Relaxed point defects in Ga2Al7As9 (P3m1)

Each is one defect in a periodic cell, named by the atoms that it adds and removes. Nearby atoms may have rearranged, and its site needn't be the most stable one. Unless it was free, the lattice is the bulk crystal's, which may come from another functional.

S in place of one As atom (Al112As143Ga32S, charge +1), relaxed in r2SCAN+rVV10:
288
Lattice="16.0165 0 0 8.0082 13.8707 0 0 0 29.3962" pbc="T T T"
Ga 0.001 0 0.004
Ga 4.004 0 0.003
Ga 8.008 0 0.001
Ga 12.012 -0.001 0.001
Ga 2.001 3.467 0.004
Ga 6.003 3.466 0.009
Ga 10.01 3.466 0.004
Ga 14.017 3.466 0.01
Ga 4.004 6.935 0.001
Ga 8.007 6.936 0.004
Ga 12.013 6.936 0.004
Ga 16.016 6.935 0.001
Ga 6.006 10.403 0.001
Ga 10.01 10.406 0.009
Ga 14.014 10.403 0
Ga 18.018 10.403 0.001
As 8.008 0 2.448
As 12.012 0 2.447
As 16.015 6.936 2.447
As 20.019 6.936 2.447
As 6.006 10.403 2.448
As 14.014 10.404 2.447
As 18.018 10.403 2.447
As 0.001 0.001 2.453
As 4.002 0.001 2.453
As 2.001 3.466 2.453
As 6 3.465 2.46
As 10.009 3.467 2.451
As 14.019 3.465 2.461
As 8.006 6.936 2.451
As 12.012 6.936 2.451
As 10.01 10.41 2.461
Ga 3.995 2.306 3.265
Ga 8.007 2.31 3.259
Ga 12.012 2.309 3.258
Ga 16.025 2.306 3.266
Ga 6.003 5.78 3.259
Ga 10.01 5.779 3.259
Ga 14.015 5.78 3.259
Ga 18.018 5.78 3.254
Ga 8.007 9.248 3.259
Ga 12.014 9.248 3.259
Ga 16.016 9.247 3.256
Ga 20.02 9.247 3.256
Ga 10.01 12.725 3.266
Ga 14.016 12.714 3.254
Ga 18.019 12.714 3.256
Ga 22.022 12.713 3.255
As 4 2.31 5.743
As 8.009 2.312 5.714
As 12.008 2.311 5.713
As 16.018 2.31 5.744
As 6.005 5.782 5.714
As 10.008 5.779 5.713
As 14.01 5.781 5.714
As 18.015 5.785 5.709
As 8.006 9.243 5.714
As 12.013 9.244 5.714
As 16.016 9.249 5.71
As 20.018 9.248 5.71
As 10.01 12.717 5.744
As 14.018 12.713 5.709
As 18.018 12.713 5.71
As 22.018 12.711 5.71
Al 6.015 1.149 6.511
Al 14.003 1.147 6.51
Al 2.001 1.155 6.515
Al 10.009 1.151 6.52
Al 4 4.636 6.51
Al 8.007 4.623 6.519
Al 12.01 4.622 6.518
Al 16.015 4.636 6.511
Al 6.001 8.093 6.52
Al 10.01 8.09 6.519
Al 14.018 8.093 6.519
Al 18.017 8.096 6.518
Al 7.997 11.552 6.511
Al 12.024 11.553 6.51
Al 16.02 11.557 6.518
Al 20.017 11.556 6.518
S 2.002 1.158 8.98
As 5.98 1.166 8.966
As 10.007 1.154 8.974
As 14.038 1.166 8.965
As 4 4.598 8.965
As 8.01 4.623 8.973
As 12.009 4.627 8.972
As 16.014 4.6 8.966
As 6.004 8.092 8.974
As 10.007 8.088 8.973
As 14.014 8.09 8.973
As 18.018 8.09 8.972
As 8.028 11.571 8.966
As 11.993 11.571 8.965
As 16.014 11.559 8.972
As 20.021 11.562 8.972
Al 6.015 3.474 9.801
Al 10.011 3.465 9.796
Al 14.001 3.472 9.802
Al 18.015 3.483 9.796
Al 8.005 6.934 9.796
Al 12.012 6.937 9.796
Al 16.023 6.934 9.794
Al 20.013 6.932 9.794
Al 10.012 10.39 9.801
Al 14.016 10.408 9.795
Al 18.018 10.403 9.792
Al 22.02 10.41 9.794
Al 12.02 13.863 9.795
Al 16.008 13.866 9.793
Al 20.026 13.868 9.794
Al 24.014 13.862 9.796
As 0.022 0.012 12.23
As 3.98 0.013 12.229
As 8.004 0 12.238
As 12.012 -0.001 12.239
As 2 3.441 12.229
As 6.009 3.471 12.245
As 10.007 3.467 12.244
As 14.008 3.47 12.246
As 8.007 6.936 12.244
As 12.011 6.934 12.244
As 16.016 6.932 12.238
As 20.018 6.934 12.238
As 6.007 10.404 12.239
As 10.01 10.396 12.245
As 14.013 10.404 12.239
As 18.017 10.403 12.239
Al 18.017 5.777 13.048
Al 14.012 12.715 13.048
Al 22.023 12.715 13.048
Al 4.015 2.319 13.07
Al 8.01 2.31 13.066
Al 12.007 2.309 13.064
Al 16.003 2.318 13.07
Al 6.005 5.784 13.064
Al 10.009 5.779 13.065
Al 14.013 5.783 13.066
Al 8.005 9.245 13.066
Al 12.016 9.244 13.065
Al 16.018 9.247 13.059
Al 20.019 9.248 13.059
Al 10.01 12.7 13.07
Al 18.017 12.713 13.06
As 4.003 2.311 15.512
As 8.007 2.312 15.512
As 12.009 2.312 15.51
As 16.015 2.311 15.513
As 6.006 5.781 15.511
As 10.009 5.779 15.512
As 14.012 5.778 15.512
As 18.018 5.773 15.497
As 8.008 9.246 15.512
As 12.012 9.245 15.511
As 16.015 9.246 15.506
As 20.02 9.247 15.506
As 10.009 12.714 15.512
As 14.008 12.717 15.498
As 18.017 12.715 15.506
As 22.026 12.717 15.498
Al 2.001 1.155 16.332
Al 6.007 1.154 16.329
Al 10.009 1.154 16.331
Al 14.01 1.155 16.329
Al 4.004 4.626 16.329
Al 8.008 4.624 16.333
Al 12.011 4.623 16.333
Al 16.016 4.625 16.329
Al 6.005 8.092 16.331
Al 10.011 8.09 16.333
Al 14.016 8.09 16.332
Al 18.018 8.089 16.323
Al 8.006 11.557 16.329
Al 12.014 11.556 16.329
Al 16.014 11.559 16.324
Al 20.021 11.559 16.324
As 2.001 1.155 18.78
As 6.004 1.155 18.778
As 10.009 1.156 18.78
As 14.014 1.155 18.778
As 4.003 4.623 18.778
As 8.007 4.623 18.782
As 12.012 4.623 18.783
As 16.017 4.623 18.778
As 6.006 8.091 18.781
As 10.01 8.091 18.783
As 14.014 8.09 18.781
As 18.018 8.087 18.774
As 8.008 11.56 18.778
As 12.012 11.559 18.777
As 16.013 11.56 18.774
As 20.023 11.56 18.775
Al -0.001 -0.001 19.599
Al 4.004 -0.001 19.599
Al 8.007 -0.001 19.597
Al 12.012 -0.001 19.597
Al 2.002 3.467 19.599
Al 6.005 3.467 19.597
Al 10.01 3.467 19.601
Al 14.015 3.467 19.598
Al 4.004 6.935 19.597
Al 8.008 6.935 19.601
Al 12.012 6.935 19.601
Al 16.017 6.934 19.597
Al 6.006 10.403 19.597
Al 10.01 10.403 19.598
Al 14.014 10.402 19.597
Al 18.018 10.402 19.587
As 6.005 3.466 22.049
As 14.014 3.467 22.05
As 4.002 6.934 22.049
As 16.017 6.934 22.049
As 6.005 10.403 22.049
As 10.009 10.403 22.049
As 14.014 10.403 22.049
As 18.018 10.402 22.04
As 16.015 13.869 22.049
As 20.02 13.869 22.049
As -0.001 -0.001 22.051
As 4.003 -0.001 22.051
As 2.001 3.467 22.051
As 10.009 3.467 22.053
As 8.008 6.934 22.053
As 12.011 6.934 22.053
Al 4.004 2.311 22.867
Al 8.007 2.31 22.865
Al 12.013 2.31 22.866
Al 16.016 2.311 22.867
Al 6.005 5.778 22.865
Al 10.01 5.779 22.872
Al 14.015 5.778 22.865
Al 18.018 5.778 22.867
Al 8.007 9.247 22.865
Al 12.012 9.247 22.866
Al 16.017 9.247 22.862
Al 20.019 9.247 22.861
Al 10.01 12.714 22.867
Al 14.014 12.714 22.867
Al 18.018 12.712 22.861
Al 22.022 12.714 22.867
As 4.003 2.31 25.321
As 8.007 2.31 25.32
As 12.012 2.31 25.32
As 16.016 2.31 25.321
As 6.005 5.778 25.32
As 10.01 5.778 25.328
As 14.014 5.778 25.32
As 18.018 5.777 25.321
As 8.007 9.246 25.32
As 12.012 9.246 25.32
As 16.017 9.246 25.316
As 20.019 9.246 25.316
As 10.01 12.714 25.321
As 14.013 12.714 25.321
As 18.018 12.712 25.316
As 22.023 12.714 25.321
Al 2.002 1.154 26.133
Al 6.006 1.155 26.132
Al 10.01 1.153 26.129
Al 14.014 1.155 26.132
Al 4.004 4.622 26.132
Al 8.006 4.621 26.134
Al 12.014 4.621 26.134
Al 16.016 4.622 26.132
Al 6.004 8.09 26.128
Al 10.01 8.092 26.134
Al 14.015 8.09 26.129
Al 18.018 8.09 26.129
Al 8.008 11.557 26.132
Al 12.012 11.557 26.132
Al 16.016 11.557 26.129
Al 20.02 11.557 26.129
As 2.002 1.156 28.587
As 6.005 1.157 28.586
As 10.01 1.156 28.582
As 14.015 1.157 28.586
As 4.003 4.622 28.586
As 8.007 4.623 28.589
As 12.014 4.623 28.589
As 16.016 4.623 28.586
As 6.006 8.091 28.582
As 10.01 8.093 28.589
As 14.014 8.092 28.582
As 18.018 8.091 28.582
As 8.009 11.56 28.586
As 12.011 11.56 28.586
As 16.016 11.559 28.582
As 20.021 11.559 28.582

S in place of one As atom (Al112As143Ga32S, charge -1), relaxed in r2SCAN+rVV10:
288
Lattice="16.0165 0 0 8.0082 13.8707 0 0 0 29.3962" pbc="T T T"
Ga 0.003 0.002 0.016
Ga 4.006 0.003 0.016
Ga 8.011 0.001 0.012
Ga 12.016 0.001 0.012
Ga 2.005 3.468 0.016
Ga 6.005 3.467 0.023
Ga 10.014 3.468 0.013
Ga 14.02 3.467 0.021
Ga 4.006 6.937 0.011
Ga 8.009 6.938 0.013
Ga 12.016 6.937 0.015
Ga 16.019 6.937 0.01
Ga 6.009 10.405 0.012
Ga 10.013 10.408 0.02
Ga 14.017 10.405 0.01
Ga 18.021 10.405 0.012
As 0.004 0.003 2.462
As 4.007 0.003 2.462
As 8.011 0.002 2.456
As 12.017 0.002 2.456
As 2.005 3.468 2.463
As 6.001 3.466 2.472
As 10.013 3.47 2.457
As 14.023 3.466 2.468
As 8.01 6.938 2.457
As 12.016 6.938 2.459
As 16.017 6.938 2.454
As 20.021 6.939 2.454
As 6.009 10.406 2.456
As 10.013 10.413 2.467
As 14.016 10.406 2.453
As 18.019 10.406 2.455
Ga 3.993 2.306 3.285
Ga 8.012 2.313 3.269
Ga 12.014 2.312 3.27
Ga 16.031 2.307 3.281
Ga 6.007 5.783 3.268
Ga 10.012 5.781 3.269
Ga 14.018 5.781 3.271
Ga 18.018 5.782 3.265
Ga 8.009 9.249 3.269
Ga 16.017 9.249 3.266
Ga 12.017 9.25 3.27
Ga 20.023 9.251 3.267
Ga 10.015 12.729 3.279
Ga 14.018 12.715 3.267
Ga 18.023 12.718 3.267
Ga 22.025 12.715 3.269
As 8.01 2.313 5.72
As 12.009 2.31 5.721
As 16.024 2.31 5.75
As 6.007 5.781 5.719
As 10.01 5.781 5.721
As 14.016 5.781 5.722
As 18.018 5.785 5.716
As 8.006 9.245 5.721
As 12.017 9.248 5.721
As 16.019 9.249 5.716
As 20.023 9.249 5.716
As 10.015 12.72 5.747
As 14.021 12.713 5.718
As 18.024 12.715 5.716
As 22.023 12.713 5.72
As 3.999 2.31 5.756
Al 1.999 1.151 6.535
Al 6.02 1.153 6.525
Al 10.008 1.152 6.53
Al 14.01 1.153 6.523
Al 4.006 4.637 6.525
Al 8.007 4.624 6.528
Al 12.015 4.624 6.527
Al 16.017 4.633 6.523
Al 6.002 8.091 6.53
Al 10.014 8.095 6.528
Al 14.019 8.093 6.528
Al 18.024 8.098 6.528
Al 8.007 11.555 6.523
Al 12.024 11.555 6.523
Al 16.028 11.56 6.528
Al 20.019 11.556 6.53
S 2.008 1.16 8.988
As 5.988 1.166 8.973
As 10.01 1.153 8.981
As 14.033 1.165 8.971
As 4.004 4.598 8.974
As 8.017 4.626 8.979
As 12.013 4.626 8.976
As 16.017 4.602 8.976
As 6.005 8.092 8.982
As 10.011 8.09 8.976
As 14.014 8.089 8.979
As 18.023 8.093 8.976
As 8.026 11.569 8.973
As 11.995 11.572 8.975
As 16.018 11.561 8.976
As 20.024 11.562 8.981
Al 4.025 0.001 9.804
Al 12.024 0 9.804
Al 6.019 3.473 9.8
Al 10.018 3.467 9.802
Al 14.002 3.469 9.803
Al 18.026 3.488 9.808
Al 8.012 6.938 9.802
Al 12.01 6.934 9.799
Al 16.033 6.936 9.802
Al 20.011 6.928 9.795
Al 6.011 10.413 9.804
Al 10.009 10.391 9.803
Al 14.022 10.414 9.802
Al 18.019 10.404 9.796
Al 16.008 13.865 9.796
Al 24.01 13.863 9.791
As 0.026 0.014 12.229
As 3.987 0.013 12.233
As 8.007 0.002 12.242
As 12.016 0 12.245
As 2.003 3.445 12.236
As 6.007 3.469 12.248
As 10.009 3.468 12.248
As 4.006 6.933 12.241
As 8.01 6.936 12.247
As 12.014 6.936 12.249
As 16.017 6.932 12.244
As 6.012 10.404 12.245
As 14.015 10.404 12.244
As 18.024 10.405 12.245
As 14.012 3.47 12.251
As 10.014 10.4 12.25
Al 18.019 5.777 13.044
Al 14.013 12.714 13.044
Al 22.028 12.716 13.04
Al 4.011 2.315 13.072
Al 8.014 2.312 13.067
Al 12.007 2.31 13.062
Al 16.012 2.319 13.073
Al 6.011 5.784 13.066
Al 10.01 5.778 13.062
Al 14.017 5.784 13.07
Al 8.008 9.243 13.064
Al 12.021 9.246 13.069
Al 16.02 9.247 13.056
Al 20.027 9.248 13.063
Al 10.018 12.707 13.072
Al 18.022 12.718 13.063
As 4.008 2.315 15.519
As 8.01 2.315 15.514
As 12.014 2.314 15.513
As 16.017 2.312 15.515
As 6.01 5.782 15.513
As 10.013 5.781 15.515
As 14.016 5.78 15.517
As 18.022 5.777 15.5
As 8.014 9.248 15.515
As 12.016 9.248 15.516
As 16.02 9.248 15.506
As 20.025 9.248 15.51
As 10.011 12.717 15.515
As 14.014 12.719 15.5
As 18.021 12.717 15.51
As 22.033 12.721 15.498
Al 2.004 1.157 16.327
Al 6.013 1.157 16.331
Al 10.012 1.157 16.326
Al 14.015 1.157 16.332
Al 4.009 4.629 16.33
Al 8.01 4.625 16.33
Al 12.016 4.625 16.335
Al 16.019 4.625 16.326
Al 6.01 8.093 16.327
Al 10.016 8.092 16.335
Al 14.019 8.092 16.328
Al 18.023 8.092 16.324
Al 8.011 11.56 16.331
Al 12.016 11.559 16.325
Al 16.02 11.561 16.324
Al 20.025 11.562 16.319
As 2.005 1.158 18.781
As 6.007 1.156 18.782
As 10.012 1.158 18.781
As 14.016 1.156 18.783
As 4.005 4.625 18.782
As 8.011 4.625 18.784
As 12.014 4.624 18.786
As 16.02 4.624 18.78
As 6.01 8.092 18.781
As 10.013 8.091 18.786
As 14.017 8.092 18.782
As 18.02 8.09 18.777
As 8.01 11.561 18.782
As 12.015 11.561 18.779
As 16.016 11.56 18.778
As 20.026 11.562 18.775
Al 0.003 0.001 19.597
Al 4.006 0 19.599
Al 8.011 0 19.596
Al 12.014 0.001 19.598
Al 2.004 3.469 19.599
Al 6.008 3.468 19.596
Al 10.012 3.468 19.602
Al 14.018 3.468 19.597
Al 4.006 6.936 19.596
Al 8.011 6.935 19.602
Al 12.016 6.936 19.601
Al 16.019 6.935 19.598
Al 6.008 10.403 19.598
Al 10.013 10.404 19.596
Al 14.016 10.404 19.597
Al 18.022 10.404 19.586
As 18.021 10.404 22.044
As 0.003 0.001 22.053
As 4.005 0 22.054
As 8.009 0 22.051
As 12.015 -0.001 22.053
As 2.004 3.468 22.054
As 6.007 3.467 22.052
As 10.012 3.468 22.058
As 14.017 3.468 22.053
As 4.006 6.935 22.051
As 8.01 6.936 22.058
As 12.014 6.936 22.057
As 16.019 6.936 22.053
As 6.007 10.405 22.053
As 10.012 10.404 22.052
As 14.016 10.404 22.053
Al 4.007 2.312 22.869
Al 8.008 2.311 22.868
Al 12.016 2.311 22.869
Al 16.018 2.311 22.869
Al 6.007 5.778 22.868
Al 10.013 5.78 22.875
Al 14.017 5.779 22.869
Al 18.021 5.78 22.869
Al 8.011 9.249 22.868
Al 12.014 9.248 22.869
Al 16.021 9.248 22.864
Al 20.021 9.247 22.864
Al 10.012 12.714 22.869
Al 14.017 12.715 22.869
Al 18.019 12.713 22.864
Al 22.026 12.716 22.869
As 4.005 2.311 25.326
As 8.01 2.311 25.326
As 12.015 2.31 25.325
As 16.02 2.311 25.327
As 6.008 5.779 25.326
As 10.012 5.78 25.333
As 14.018 5.779 25.326
As 18.021 5.779 25.325
As 8.009 9.248 25.325
As 12.015 9.248 25.326
As 16.02 9.248 25.32
As 20.022 9.248 25.32
As 10.013 12.715 25.327
As 14.016 12.715 25.326
As 18.021 12.714 25.321
As 22.025 12.715 25.325
Al 2.005 1.156 26.141
Al 6.007 1.155 26.138
Al 10.014 1.154 26.137
Al 14.018 1.155 26.138
Al 4.006 4.622 26.138
Al 8.009 4.622 26.142
Al 12.017 4.62 26.139
Al 16.02 4.622 26.14
Al 6.008 8.092 26.136
Al 10.011 8.094 26.139
Al 14.019 8.092 26.136
Al 18.021 8.091 26.134
Al 8.01 11.559 26.138
Al 12.015 11.559 26.14
Al 16.018 11.558 26.134
Al 20.023 11.559 26.136
As 2.004 1.158 28.595
As 6.009 1.159 28.592
As 10.014 1.157 28.589
As 14.018 1.159 28.593
As 4.007 4.624 28.593
As 8.009 4.624 28.597
As 12.017 4.625 28.594
As 16.019 4.624 28.593
As 6.008 8.094 28.589
As 10.013 8.095 28.593
As 14.017 8.094 28.589
As 18.021 8.094 28.587
As 8.012 11.562 28.593
As 12.013 11.563 28.594
As 16.019 11.561 28.587
As 20.023 11.561 28.588

S in place of one As atom (Al112As143Ga32S, atomic moments summing to 0.1 μB), relaxed in r2SCAN+rVV10:
288
Lattice="16.0165 0 0 8.0082 13.8707 0 0 0 29.3962" pbc="T T T"
Ga 0.002 0.002 0.012
Ga 4.006 0.003 0.011
Ga 8.01 0.001 0.008
Ga 12.015 0.001 0.008
Ga 2.004 3.468 0.012
Ga 6.004 3.467 0.019
Ga 10.013 3.468 0.009
Ga 14.02 3.467 0.018
Ga 4.005 6.937 0.007
Ga 8.009 6.937 0.009
Ga 12.014 6.937 0.01
Ga 16.018 6.937 0.007
Ga 6.008 10.405 0.008
Ga 10.012 10.408 0.017
Ga 14.016 10.405 0.007
Ga 18.02 10.404 0.008
As 0.002 0.003 2.459
As 4.005 0.003 2.459
As 8.01 0.001 2.452
As 12.015 0.002 2.453
As 2.003 3.468 2.46
As 6 3.466 2.468
As 10.012 3.469 2.454
As 14.021 3.466 2.467
As 8.009 6.938 2.454
As 12.014 6.938 2.456
As 16.016 6.938 2.451
As 20.02 6.938 2.451
As 6.008 10.405 2.453
As 10.012 10.413 2.466
As 14.015 10.405 2.451
As 18.019 10.404 2.452
Ga 3.994 2.307 3.278
Ga 8.011 2.312 3.265
Ga 12.013 2.311 3.266
Ga 16.029 2.307 3.276
Ga 6.006 5.783 3.265
Ga 10.011 5.78 3.266
Ga 14.017 5.782 3.267
Ga 18.018 5.783 3.261
Ga 8.008 9.248 3.266
Ga 12.016 9.25 3.266
Ga 16.017 9.248 3.263
Ga 20.022 9.249 3.263
Ga 10.013 12.729 3.275
Ga 14.017 12.715 3.262
Ga 18.021 12.716 3.263
Ga 22.023 12.715 3.263
As 8.01 2.314 5.718
As 12.009 2.312 5.718
As 16.022 2.311 5.748
As 6.007 5.782 5.717
As 10.01 5.782 5.718
As 14.014 5.782 5.72
As 18.017 5.786 5.713
As 8.007 9.245 5.718
As 12.016 9.248 5.718
As 16.018 9.25 5.714
As 20.022 9.25 5.714
As 10.013 12.72 5.746
As 14.021 12.714 5.714
As 18.023 12.716 5.715
As 22.022 12.713 5.716
As 4 2.312 5.752
Al 2 1.154 6.526
Al 6.018 1.152 6.521
Al 10.008 1.153 6.526
Al 14.009 1.153 6.518
Al 4.004 4.639 6.52
Al 8.007 4.625 6.524
Al 12.014 4.625 6.524
Al 16.017 4.635 6.519
Al 6.002 8.093 6.526
Al 10.014 8.094 6.525
Al 14.019 8.094 6.524
Al 18.022 8.099 6.524
Al 8.005 11.555 6.52
Al 12.024 11.555 6.519
Al 16.026 11.56 6.524
Al 20.019 11.557 6.526
S 2.007 1.162 8.985
As 5.985 1.168 8.971
As 10.01 1.155 8.979
As 14.036 1.166 8.969
As 4.004 4.599 8.971
As 8.016 4.627 8.977
As 12.013 4.628 8.975
As 16.015 4.603 8.973
As 6.005 8.093 8.979
As 10.01 8.091 8.976
As 14.014 8.09 8.977
As 18.023 8.093 8.975
As 8.027 11.571 8.971
As 11.995 11.572 8.972
As 16.017 11.562 8.975
As 20.024 11.563 8.979
Al 4.021 0 9.8
Al 12.024 0.001 9.8
Al 6.018 3.475 9.8
Al 10.017 3.468 9.8
Al 14.001 3.471 9.803
Al 18.023 3.49 9.804
Al 8.01 6.939 9.8
Al 12.011 6.936 9.798
Al 16.031 6.937 9.799
Al 20.012 6.93 9.794
Al 10.009 10.392 9.802
Al 14.022 10.414 9.8
Al 18.019 10.405 9.795
Al 22.027 10.414 9.8
Al 16.007 13.867 9.794
Al 24.013 13.864 9.792
As 0.025 0.014 12.23
As 3.985 0.014 12.231
As 8.006 0.002 12.241
As 12.015 0.001 12.243
As 2.003 3.445 12.233
As 6.008 3.47 12.248
As 10.009 3.469 12.247
As 4.005 6.935 12.241
As 8.01 6.937 12.247
As 12.013 6.936 12.248
As 16.018 6.933 12.242
As 6.011 10.405 12.243
As 10.013 10.4 12.249
As 14.015 10.405 12.243
As 18.022 10.405 12.243
As 14.011 3.471 12.25
Al 18.018 5.777 13.045
Al 14.011 12.716 13.045
Al 22.027 12.716 13.043
Al 4.012 2.317 13.071
Al 8.013 2.312 13.067
Al 12.007 2.31 13.062
Al 16.01 2.32 13.072
Al 6.01 5.786 13.066
Al 10.01 5.779 13.063
Al 14.017 5.785 13.069
Al 8.007 9.244 13.065
Al 12.02 9.247 13.068
Al 16.019 9.247 13.056
Al 20.026 9.249 13.062
Al 10.016 12.707 13.071
Al 18.021 12.717 13.062
As 4.007 2.314 15.518
As 8.009 2.315 15.514
As 12.013 2.314 15.512
As 16.017 2.312 15.515
As 6.009 5.782 15.512
As 10.012 5.781 15.515
As 14.015 5.78 15.516
As 18.021 5.776 15.5
As 8.013 9.248 15.515
As 12.015 9.248 15.515
As 16.018 9.248 15.506
As 20.024 9.248 15.509
As 10.011 12.717 15.514
As 14.012 12.719 15.5
As 18.02 12.717 15.509
As 22.031 12.721 15.499
Al 2.003 1.157 16.329
Al 6.012 1.157 16.331
Al 10.011 1.156 16.328
Al 14.014 1.157 16.332
Al 4.008 4.629 16.331
Al 8.009 4.625 16.331
Al 12.015 4.625 16.335
Al 16.018 4.626 16.327
Al 6.008 8.093 16.328
Al 10.015 8.092 16.335
Al 14.018 8.092 16.329
Al 18.022 8.092 16.325
Al 8.01 11.56 16.331
Al 12.015 11.559 16.326
Al 16.018 11.561 16.325
Al 20.024 11.561 16.321
As 2.004 1.158 18.781
As 6.006 1.156 18.781
As 10.011 1.158 18.781
As 14.016 1.156 18.782
As 4.004 4.624 18.781
As 8.01 4.625 18.784
As 12.013 4.624 18.786
As 16.019 4.624 18.78
As 6.009 8.092 18.782
As 10.012 8.092 18.786
As 14.016 8.092 18.782
As 18.02 8.09 18.777
As 8.009 11.561 18.781
As 12.014 11.561 18.779
As 16.015 11.56 18.777
As 20.025 11.562 18.775
Al 0.002 0.001 19.598
Al 4.006 0 19.6
Al 8.01 0 19.597
Al 12.013 0.001 19.599
Al 2.004 3.469 19.6
Al 6.007 3.468 19.597
Al 10.011 3.468 19.603
Al 14.017 3.468 19.598
Al 4.005 6.936 19.597
Al 8.01 6.936 19.603
Al 12.014 6.935 19.601
Al 16.019 6.935 19.599
Al 6.008 10.404 19.598
Al 10.012 10.404 19.597
Al 14.016 10.404 19.598
Al 18.021 10.404 19.587
As 18.02 10.404 22.043
As 0.002 0.001 22.053
As 4.005 0 22.054
As 8.008 0 22.051
As 12.014 -0.001 22.052
As 2.003 3.468 22.054
As 6.006 3.467 22.052
As 10.011 3.468 22.057
As 14.016 3.468 22.053
As 4.005 6.935 22.052
As 8.009 6.936 22.057
As 12.013 6.936 22.056
As 16.018 6.936 22.052
As 6.006 10.405 22.052
As 10.012 10.404 22.052
As 14.016 10.404 22.052
Al 4.006 2.312 22.869
Al 8.008 2.311 22.869
Al 12.015 2.311 22.869
Al 16.018 2.312 22.87
Al 6.006 5.779 22.869
Al 10.012 5.78 22.875
Al 14.016 5.779 22.869
Al 18.02 5.78 22.869
Al 8.009 9.249 22.868
Al 12.014 9.248 22.869
Al 16.02 9.248 22.864
Al 20.02 9.247 22.864
Al 10.011 12.714 22.87
Al 14.016 12.715 22.869
Al 18.019 12.714 22.864
Al 22.025 12.716 22.869
As 4.004 2.311 25.325
As 8.009 2.311 25.325
As 12.014 2.31 25.324
As 16.018 2.312 25.326
As 6.007 5.779 25.325
As 10.012 5.78 25.332
As 14.016 5.78 25.325
As 18.02 5.779 25.325
As 8.008 9.248 25.324
As 12.014 9.248 25.325
As 16.019 9.248 25.32
As 20.021 9.248 25.32
As 10.012 12.715 25.326
As 14.015 12.715 25.325
As 18.02 12.714 25.32
As 22.024 12.715 25.325
Al 2.004 1.156 26.139
Al 6.007 1.156 26.137
Al 10.012 1.154 26.135
Al 14.017 1.155 26.137
Al 4.005 4.622 26.137
Al 8.008 4.622 26.14
Al 12.016 4.621 26.138
Al 16.019 4.623 26.138
Al 6.006 8.092 26.135
Al 10.011 8.094 26.138
Al 14.018 8.092 26.135
Al 18.02 8.091 26.133
Al 8.01 11.559 26.137
Al 12.014 11.559 26.138
Al 16.018 11.558 26.133
Al 20.022 11.559 26.134
As 2.004 1.158 28.593
As 6.007 1.158 28.591
As 10.013 1.157 28.587
As 14.017 1.159 28.591
As 4.005 4.624 28.591
As 8.007 4.624 28.594
As 12.016 4.625 28.592
As 16.018 4.624 28.591
As 6.007 8.094 28.587
As 10.012 8.096 28.593
As 14.015 8.093 28.587
As 18.02 8.093 28.586
As 8.011 11.561 28.591
As 12.013 11.562 28.591
As 16.018 11.561 28.586
As 20.022 11.561 28.587
